Relaxed point defects in LiNaMgSiTe4 (I-4)

Each is one defect in a periodic cell, named by the atoms that it adds and removes. Nearby atoms may have rearranged, and its site needn't be the most stable one. Unless it was free, the lattice is the bulk crystal's, which may come from another functional.

Li in place of one Si atom (Li7Mg6Na6Si5Te24, charge -3), relaxed in r2SCAN:
48
Lattice="-3.4748 -10.4244 5.3568 -10.4244 3.4748 5.3568 -10.4244 -3.4748 -5.3568" pbc="T T T"
Li -10.225 -3.439 -5.18
Si -13.947 -3.526 -2.662
Te -8.483 -5.172 -1.729
Te -12.377 -8.787 -1.472
Te -15.407 -5.002 -1.246
Te -5.424 -2.124 -1.211
Te -12.502 -2.225 -1.088
Li -7.048 -6.939 -0.064
Mg -10.204 -3.657 -0.136
Mg -10.49 -10.264 0.004
Mg -17.292 -3.269 -0.025
Li -6.944 -0.125 0.022
Li -13.906 -7.04 0.084
Te -18.623 -5.643 0.881
Te -8.974 -1.587 1.03
Te -2.18 -1.388 1.067
Te -11.74 -5.592 1.245
Te -15.741 -1.272 1.171
Na -20.82 -3.516 1.346
Te -11.919 -12.176 1.487
Te -8.824 -8.538 1.456
Te -5.194 -5.492 1.489
Te -15.737 -8.625 1.586
Na -13.605 -3.277 2.387
Si -17.313 -6.914 2.585
Si -17.344 0.034 2.611
Li -10.511 -0.026 2.641
Na -7.148 -3.244 2.712
Si -10.305 -6.976 2.779
Si -3.556 -6.927 2.768
Te -15.881 -5.229 3.803
Na -13.862 -10.452 3.921
Te -19.008 -8.25 3.909
Te -8.879 -5.419 4.155
Te -4.913 -8.417 4.281
Te -11.795 -8.24 4.342
Te -11.963 -1.607 4.293
Te -8.96 1.493 4.262
Li -17.377 -10.189 5.054
Mg -14.131 -6.845 5.282
Mg -13.965 -0.27 5.425
Mg -6.937 -6.942 5.508
Li -10.593 -3.571 5.497
Te -15.478 -8.87 6.364
Te -8.51 -8.909 6.763
Te -12.591 -5.035 6.76
Na -17.154 -7.162 8.219
Na -10.627 -7.029 8.198

Li in place of one Si atom (Li7Mg6Na6Si5Te24, charge -2, atomic moments summing to 0.6 μB), relaxed in r2SCAN:
48
Lattice="-3.4748 -10.4244 5.3568 -10.4244 3.4748 5.3568 -10.4244 -3.4748 -5.3568" pbc="T T T"
Li -10.273 -3.402 -5.168
Si -13.974 -3.526 -2.653
Te -8.483 -5.197 -1.725
Te -12.362 -8.781 -1.463
Te -15.422 -5.005 -1.236
Te -5.487 -2.145 -1.174
Te -12.508 -2.218 -1.099
Mg -10.254 -3.711 -0.184
Mg -10.475 -10.258 0.011
Li -7.038 -6.952 -0.04
Mg -17.306 -3.32 0.033
Li -6.946 -0.023 -0.006
Li -13.903 -7.038 0.093
Te -18.647 -5.655 0.914
Te -8.973 -1.609 0.933
Te -2.178 -1.372 1.08
Te -15.78 -1.234 1.126
Te -11.746 -5.597 1.259
Te -5.139 -5.473 1.445
Te -11.939 -12.176 1.472
Te -8.816 -8.55 1.483
Te -15.737 -8.62 1.577
Na -20.849 -3.553 1.556
Na -13.606 -3.256 2.3
Si -17.305 -6.919 2.597
Si -17.385 0.029 2.604
Li -10.45 0.005 2.595
Na -7.149 -3.263 2.721
Si -10.3 -6.979 2.786
Si -3.542 -6.912 2.765
Na -13.846 -10.455 3.729
Te -15.88 -5.207 3.785
Te -18.977 -8.251 3.947
Te -8.873 -5.423 4.156
Te -4.921 -8.402 4.26
Te -11.821 -8.228 4.334
Te -11.893 -1.612 4.297
Te -9.024 1.456 4.361
Li -17.345 -10.207 5.016
Mg -14.131 -6.808 5.249
Mg -13.923 -0.219 5.421
Mg -6.939 -6.94 5.514
Li -10.546 -3.611 5.527
Te -15.42 -8.895 6.339
Te -8.527 -8.897 6.781
Te -12.584 -5.029 6.756
Na -10.646 -7.034 8.242
Na -17.139 -7.197 8.255

Mg in place of one Li atom (Li5Mg7Na6Si6Te24, charge +1), relaxed in r2SCAN:
48
Lattice="-3.4748 -10.4244 5.3568 -10.4244 3.4748 5.3568 -10.4244 -3.4748 -5.3568" pbc="T T T"
Mg -10.436 -3.489 -5.333
Si -13.845 -3.486 -2.622
Si -6.968 -3.497 -2.599
Na -10.342 -7.139 -2.246
Te -15.396 -4.926 -1.262
Te -5.456 -1.961 -1.29
Te -12.55 -9.045 -1.153
Te -8.405 -4.946 -1.151
Te -12.441 -1.979 -1.199
Li -6.929 -6.961 0.042
Li -13.918 -6.89 0.025
Mg -17.425 -3.455 0.025
Mg -3.452 -3.432 0.008
Li -13.953 0.009 0.022
Li -6.933 -0.032 0.037
Mg -10.437 -3.464 0.07
Te -9.048 -8.415 1.134
Te -15.875 -8.417 1.29
Te -18.914 -5.466 1.275
Te -4.936 -5.47 1.255
Te -11.931 -5.449 1.346
Te -15.954 -1.452 1.291
Te -8.926 -1.459 1.307
Te -12.007 -12.388 1.451
Te -1.861 -1.597 1.484
Si -10.432 0.055 2.626
Si -17.418 -6.963 2.656
Si -10.409 -6.952 2.672
Na -6.919 -3.477 2.68
Na -13.934 -3.41 2.717
Na -13.95 -10.283 2.965
Te -5.014 -8.569 3.881
Te -8.882 1.597 3.936
Te -18.91 -8.493 4.015
Te -15.947 -5.475 4.064
Te -8.867 -5.522 4.061
Te -11.884 -1.395 4.065
Te -11.816 -8.394 4.177
Li -10.379 -3.456 5.209
Mg -20.913 -7.058 5.315
Mg -6.843 -6.985 5.339
Mg -13.884 -6.887 5.299
Te -8.278 -9.069 6.512
Te -15.352 -8.942 6.509
Te -12.385 -4.882 6.536
Na -10.302 -6.958 7.58
Na -17.509 -7.018 7.703
Si -13.886 -3.501 7.98

Mg in place of one Si atom (Li6Mg7Na6Si5Te24, charge -2), relaxed in r2SCAN:
48
Lattice="-3.4748 -10.4244 5.3568 -10.4244 3.4748 5.3568 -10.4244 -3.4748 -5.3568" pbc="T T T"
Li -10.273 -3.405 -5.155
Si -13.934 -3.525 -2.663
Te -8.487 -5.148 -1.691
Te -12.348 -8.785 -1.489
Te -15.385 -5.004 -1.247
Te -5.432 -2.11 -1.222
Te -12.488 -2.196 -1.108
Mg -10.261 -3.673 -0.128
Mg -10.476 -10.271 -0.004
Li -7.051 -6.929 -0.045
Mg -17.269 -3.309 -0.012
Li -6.9 -0.082 -0.006
Li -13.886 -7.048 0.068
Te -18.632 -5.638 0.892
Te -8.93 -1.595 1
Te -2.156 -1.393 1.076
Te -15.763 -1.283 1.173
Te -11.77 -5.586 1.276
Te -11.92 -12.186 1.467
Te -8.836 -8.525 1.454
Te -5.178 -5.482 1.479
Na -20.819 -3.532 1.512
Te -15.735 -8.609 1.567
Na -13.702 -3.336 2.403
Si -17.318 -6.927 2.588
Si -17.354 0.038 2.614
Mg -10.5 -0.026 2.639
Si -10.315 -6.976 2.786
Si -3.542 -6.914 2.758
Na -7.124 -3.277 2.755
Na -13.829 -10.465 3.72
Te -15.907 -5.258 3.844
Te -19.005 -8.272 3.903
Te -8.887 -5.428 4.165
Te -4.897 -8.401 4.274
Te -11.801 -8.262 4.344
Te -11.996 -1.638 4.291
Te -8.94 1.531 4.292
Li -17.403 -10.237 5.037
Mg -14.102 -6.848 5.274
Mg -13.981 -0.221 5.443
Mg -6.924 -6.936 5.501
Li -10.555 -3.588 5.512
Te -15.526 -8.854 6.378
Te -12.588 -5.022 6.739
Te -8.485 -8.916 6.752
Na -10.605 -7.017 8.111
Na -17.191 -7.104 8.253

Mg in place of one Si atom (Li6Mg7Na6Si5Te24, charge -1, atomic moments summing to 0.6 μB), relaxed in r2SCAN:
48
Lattice="-3.4748 -10.4244 5.3568 -10.4244 3.4748 5.3568 -10.4244 -3.4748 -5.3568" pbc="T T T"
Li -10.268 -3.402 -5.184
Si -13.925 -3.531 -2.662
Te -8.498 -5.191 -1.727
Te -12.354 -8.761 -1.481
Te -15.364 -5.004 -1.235
Te -5.509 -2.147 -1.18
Te -12.475 -2.199 -1.111
Mg -10.264 -3.72 -0.164
Mg -10.477 -10.254 -0.008
Li -7.064 -6.951 -0.033
Mg -17.233 -3.321 0.02
Li -13.887 -7.043 0.091
Te -18.623 -5.627 0.879
Te -8.881 -1.64 0.959
Te -2.152 -1.382 1.048
Te -15.756 -1.238 1.162
Te -11.769 -5.588 1.279
Te -11.934 -12.186 1.443
Te -8.846 -8.541 1.494
Te -5.178 -5.465 1.462
Te -15.736 -8.604 1.567
Na -20.85 -3.578 1.617
Na -13.699 -3.342 2.345
Si -17.317 -6.917 2.58
Si -17.401 0.021 2.591
Mg -10.446 -0.027 2.6
Si -10.329 -6.978 2.799
Si -3.55 -6.878 2.765
Na -7.111 -3.294 2.825
Na -6.794 -10.571 2.952
Na -13.801 -10.495 3.608
Te -15.913 -5.241 3.833
Te -19.006 -8.249 3.9
Te -8.898 -5.445 4.188
Te -4.89 -8.399 4.26
Te -11.958 -1.668 4.302
Te -8.937 1.491 4.313
Te -11.841 -8.243 4.359
Li -17.395 -10.222 4.981
Li -10.374 -10.414 5.34
Mg -14.142 -6.83 5.275
Mg -6.918 -6.936 5.506
Mg -13.959 -0.213 5.451
Li -10.498 -3.603 5.551
Te -15.532 -8.877 6.402
Te -12.614 -4.984 6.722
Te -8.484 -8.911 6.772
Na -10.606 -6.97 8.114

Si in place of one Te atom (Li6Mg6Na6Si7Te23, charge -2), relaxed in r2SCAN:
48
Lattice="-3.4748 -10.4244 5.3568 -10.4244 3.4748 5.3568 -10.4244 -3.4748 -5.3568" pbc="T T T"
Si -13.943 -3.509 -2.677
Si -7.027 -3.524 -2.689
Te -12.335 -8.835 -1.381
Te -15.468 -5.066 -1.391
Te -8.531 -5.062 -1.375
Te -5.559 -2.124 -1.196
Te -12.512 -2.18 -1.092
Mg -17.388 -3.47 -0.136
Li -13.951 -7.02 0.038
Li -6.998 -6.958 0.042
Mg -10.46 -10.383 0.053
Li -6.981 -0.074 0.138
Mg -10.273 -3.402 0.216
Si -9.06 -1.278 0.962
Te -18.764 -5.563 1.148
Te -2.06 -1.414 1.133
Te -11.812 -5.57 1.222
Te -15.951 -1.41 1.16
Te -4.971 -5.448 1.303
Te -11.985 -12.35 1.379
Te -8.885 -8.531 1.453
Te -15.756 -8.568 1.57
Na -20.821 -3.459 2.215
Na -7.175 -3.155 2.178
Na -13.833 -3.431 2.356
Si -10.355 -0.145 2.4
Si -17.342 -6.957 2.69
Si -3.441 -6.895 2.675
Si -10.363 -6.936 2.764
Na -6.964 -10.435 3.15
Na -13.638 -10.702 3.632
Te -18.939 -8.392 4.029
Te -15.886 -5.372 4.007
Te -8.81 -5.352 3.99
Te -11.915 -1.533 3.969
Te -9.049 1.402 4.072
Te -4.882 -8.323 4.164
Te -11.776 -8.33 4.336
Li -24.272 -10.394 5.334
Li -17.341 -10.317 5.304
Li -10.453 -3.502 5.286
Mg -13.863 -0.093 5.274
Mg -14.018 -6.957 5.398
Mg -6.904 -6.847 5.421
Te -8.413 -8.939 6.576
Te -12.451 -4.964 6.637
Te -15.531 -8.815 6.781
Na -10.531 -7.076 8.001

Si in place of one Te atom (Li6Mg6Na6Si7Te23, charge -1, atomic moments summing to 0.3 μB), relaxed in r2SCAN:
48
Lattice="-3.4748 -10.4244 5.3568 -10.4244 3.4748 5.3568 -10.4244 -3.4748 -5.3568" pbc="T T T"
Si -13.94 -3.488 -2.698
Si -7.024 -3.516 -2.638
Te -15.51 -5.044 -1.468
Te -12.34 -8.843 -1.375
Te -8.532 -5.042 -1.313
Te -12.54 -2.159 -1.082
Te -5.564 -2.116 -1.123
Mg -17.362 -3.477 -0.077
Li -13.832 -13.846 0.01
Mg -10.455 -10.387 0.046
Li -13.971 -6.996 -0.022
Li -7.021 -6.999 0.043
Mg -10.337 -3.432 0.212
Li -6.975 -0.019 0.157
Si -9.124 -1.232 1.001
Te -18.758 -5.571 1.153
Te -11.849 -5.591 1.231
Te -4.934 -5.531 1.246
Te -15.947 -1.417 1.227
Te -2.039 -1.4 1.152
Te -11.966 -12.347 1.41
Te -8.883 -8.554 1.459
Te -15.765 -8.546 1.504
Na -7.033 -3.285 1.961
Na -20.808 -3.475 2.251
Na -13.828 -3.445 2.434
Si -10.403 -0.091 2.529
Si -17.337 -6.969 2.689
Si -10.36 -6.951 2.74
Na -6.925 -10.478 3.131
Na -13.83 -10.521 3.339
Te -8.818 -5.324 3.919
Te -18.921 -8.398 4.044
Te -15.891 -5.396 4.023
Te -11.906 -1.529 4.039
Te -9.038 1.408 4.126
Te -4.876 -8.341 4.16
Te -11.785 -8.33 4.31
Li -17.394 -10.347 5.307
Li -10.437 -3.524 5.323
Mg -13.861 -0.08 5.343
Mg -13.981 -6.926 5.391
Mg -6.908 -6.824 5.352
Te -8.395 -8.89 6.587
Te -15.477 -8.887 6.698
Te -12.409 -4.991 6.67
Si -13.842 -3.449 8.041
Na -10.504 -7.065 8.054

Si in place of one Li atom (Li5Mg6Na6Si7Te24, charge +3), relaxed in r2SCAN:
48
Lattice="-3.4748 -10.4244 5.3568 -10.4244 3.4748 5.3568 -10.4244 -3.4748 -5.3568" pbc="T T T"
Si -7.051 -3.649 -2.557
Si -13.678 -3.348 -2.637
Te -15.179 -4.935 -1.411
Te -5.66 -1.965 -1.292
Te -12.409 -9.016 -1.223
Te -12.385 -1.879 -1.101
Te -8.474 -4.97 -1.018
Li -13.777 -6.864 0.006
Mg -17.227 -3.502 -0.017
Mg -3.758 -3.544 0.013
Si -20.784 0.006 0.025
Li -6.968 -7.06 0.079
Li -7.016 -0.046 0.183
Mg -10.399 -3.369 0.252
Te -15.842 -8.334 1.117
Te -18.864 -5.453 1.063
Te -9.011 -8.566 1.231
Te -15.935 -1.476 1.337
Te -12.139 -12.518 1.395
Te -11.862 -5.477 1.402
Te -1.642 -1.416 1.361
Te -5.093 -5.556 1.519
Te -8.961 -1.349 1.662
Si -17.435 -6.959 2.516
Na -7.099 -10.5 2.679
Si -10.417 -7.075 2.703
Si -10.661 0.174 2.721
Na -13.884 -3.488 2.786
Na -14.089 -10.183 2.876
Na -20.593 -3.699 2.99
Na -6.977 -3.501 3.109
Te -18.971 -8.563 3.74
Te -4.753 -8.689 3.992
Te -16.013 -5.492 3.977
Te -9.026 1.791 3.981
Te -11.882 -8.487 4.194
Te -8.906 -5.678 4.153
Te -12.018 -1.306 4.204
Li -10.351 -3.414 5.004
Mg -20.825 -7.105 5.187
Mg -13.95 -6.897 5.221
Li -17.533 -10.321 5.331
Mg -6.769 -6.994 5.378
Te -12.424 -4.806 6.317
Te -8.166 -9.114 6.421
Te -15.496 -8.846 6.534
Na -10.26 -6.862 7.068
Si -13.739 -3.49 7.949

Si in place of one Mg atom (Li6Mg5Na6Si7Te24, charge +2), relaxed in r2SCAN:
48
Lattice="-3.4748 -10.4244 5.3568 -10.4244 3.4748 5.3568 -10.4244 -3.4748 -5.3568" pbc="T T T"
Si -7.047 -3.285 -2.689
Si -13.769 -3.598 -2.57
Te -5.51 -1.782 -1.403
Te -12.548 -8.99 -1.272
Te -8.653 -4.773 -1.268
Te -12.144 -2.107 -1.198
Te -15.247 -4.914 -1.045
Mg -17.404 -3.464 0.023
Mg -3.634 -3.379 -0.043
Li -13.804 -6.934 0.1
Si -10.386 -3.47 0.079
Li -14.066 -0.153 0.15
Te -11.965 -12.466 1.065
Te -8.997 -8.288 1.073
Te -15.898 -8.408 1.222
Te -18.849 -5.504 1.294
Te -5.083 -5.374 1.29
Te -1.981 -1.547 1.27
Te -11.778 -5.205 1.367
Te -8.969 -1.785 1.378
Te -16.045 -1.588 1.602
Na -13.844 -10.402 2.421
Si -3.592 -6.942 2.604
Na -20.973 -3.639 2.629
Si -10.48 -0.101 2.635
Si -17.379 -7.003 2.702
Si -10.311 -6.908 2.676
Na -13.939 -3.448 3.136
Na -6.779 -3.621 3.286
Te -8.819 1.393 3.775
Te -5.043 -8.567 3.871
Te -11.938 -8.398 3.879
Te -18.851 -8.457 4.146
Te -15.936 -5.564 4.175
Te -11.917 -1.389 4.214
Te -8.942 -5.596 4.286
Mg -20.891 -6.925 5.283
Li -17.362 -3.397 5.281
Li -10.396 -3.443 5.324
Li -10.281 -10.187 5.394
Mg -6.836 -7.092 5.382
Mg -13.854 -6.999 5.358
Te -15.306 -9.155 6.405
Te -12.496 -4.839 6.491
Te -8.259 -8.869 6.976
Na -17.363 -6.979 7.398
Na -10.449 -6.722 7.9
Li -13.926 -7.093 10.486

One interstitial Li atom (Li14Mg13Na13Si13Te52, charge +1), relaxed in r2SCAN:
105
Lattice="-13.8991 6.9496 0 -10.4244 -10.4244 -5.3568 -3.4748 3.4748 16.0703" pbc="T T T"
Te -19.347 -4.98 -4.101
Te -22.288 -2.018 -4.099
Na -10.439 -6.934 -2.867
Si -20.816 -3.503 -2.701
Si -13.899 -3.466 -2.697
Na -17.368 -0.003 -2.729
Te -8.485 -4.917 -1.367
Te -12.367 -8.908 -1.307
Te -15.334 -4.971 -1.284
Te -19.321 -2.041 -1.3
Te -12.444 -1.976 -1.283
Te -5.492 -1.987 -1.291
Te -15.4 1.975 -1.285
Li -20.842 0.027 -0.426
Mg -17.365 3.519 -0.052
Li -13.858 -6.95 0.013
Mg -17.33 -3.514 -0.001
Mg -10.436 -3.437 -0.018
Li -13.906 0.008 0.014
Li -6.93 -0.002 0.02
Mg -10.424 3.439 0.016
Li -13.897 6.951 0.015
Te -22.782 -1.422 1.21
Te -18.868 1.436 1.211
Te -18.821 -5.504 1.256
Te -11.865 -5.455 1.302
Te -15.89 -1.496 1.304
Te -8.937 -1.47 1.268
Te -11.906 1.453 1.304
Te -4.933 1.472 1.285
Te -15.878 5.463 1.291
Na -20.856 -3.592 2.612
Na -6.876 -3.337 2.638
Li -20.82 0.004 2.565
Si -10.391 -6.941 2.672
Na -13.875 -3.478 2.71
Si -17.361 -0.003 2.674
Si -10.412 -0.013 2.698
Si -3.44 0.014 2.685
Na -13.872 3.478 2.686
Na -6.928 3.463 2.691
Te -15.891 -5.459 4.093
Te -25.746 -1.472 4.069
Te -11.871 -1.503 4.105
Te -4.901 -1.453 4.117
Te -18.941 -1.442 4.061
Te -22.705 1.443 4.058
Te -15.91 1.476 4.075
Te -8.93 1.468 4.089
Te -11.861 5.46 4.082
Li -17.391 -3.458 5.345
Li -10.367 -3.505 5.349
Mg -13.874 6.936 5.305
Mg -13.88 -6.943 5.354
Mg -13.879 -0.009 5.356
Mg -6.925 0.012 5.378
Li -17.329 3.496 5.363
Li -10.406 3.453 5.356
Mg -20.828 -0.004 5.691
Te -12.377 -4.972 6.641
Te -15.369 -2.002 6.626
Te -8.389 -2.02 6.622
Te -12.405 1.998 6.635
Te -5.429 2 6.644
Te -15.349 4.971 6.631
Te -22.379 -2.034 6.701
Te -19.274 2.02 6.71
Si -13.878 -3.484 8.02
Na -10.396 -0.016 8.013
Si -13.877 3.484 8.031
Si -6.916 3.468 8.04
Na -17.353 6.948 8.036
Si -20.856 -3.506 8.071
Si -20.811 3.493 8.06
Na -24.362 -0.033 8.188
Na -17.296 -0.019 8.183
Te -15.351 -4.96 9.43
Te -19.384 -2.005 9.445
Te -12.414 -1.995 9.424
Te -22.289 1.993 9.429
Te -8.404 1.993 9.426
Te -12.413 4.97 9.437
Te -15.34 2.027 9.459
Te -19.362 4.984 9.464
Mg -17.366 -3.483 10.697
Mg -10.405 -3.477 10.68
Li -20.843 -0.007 10.717
Li -13.873 0.01 10.694
Li -6.941 0.015 10.725
Mg -17.368 3.484 10.724
Mg -10.394 3.491 10.692
Li -13.91 6.932 10.715
Te -15.907 -1.436 11.926
Te -11.892 1.504 11.947
Te -8.942 -1.476 11.977
Te -18.86 1.473 11.971
Te -4.935 1.479 11.99
Te -15.888 5.479 12.008
Te -8.938 5.487 11.997
Si -10.43 0.022 13.345
Na -13.903 3.469 13.389
Na -6.939 3.479 13.37
Si -17.382 6.941 13.405
Te -11.893 5.428 14.82
Te -15.93 8.393 14.854
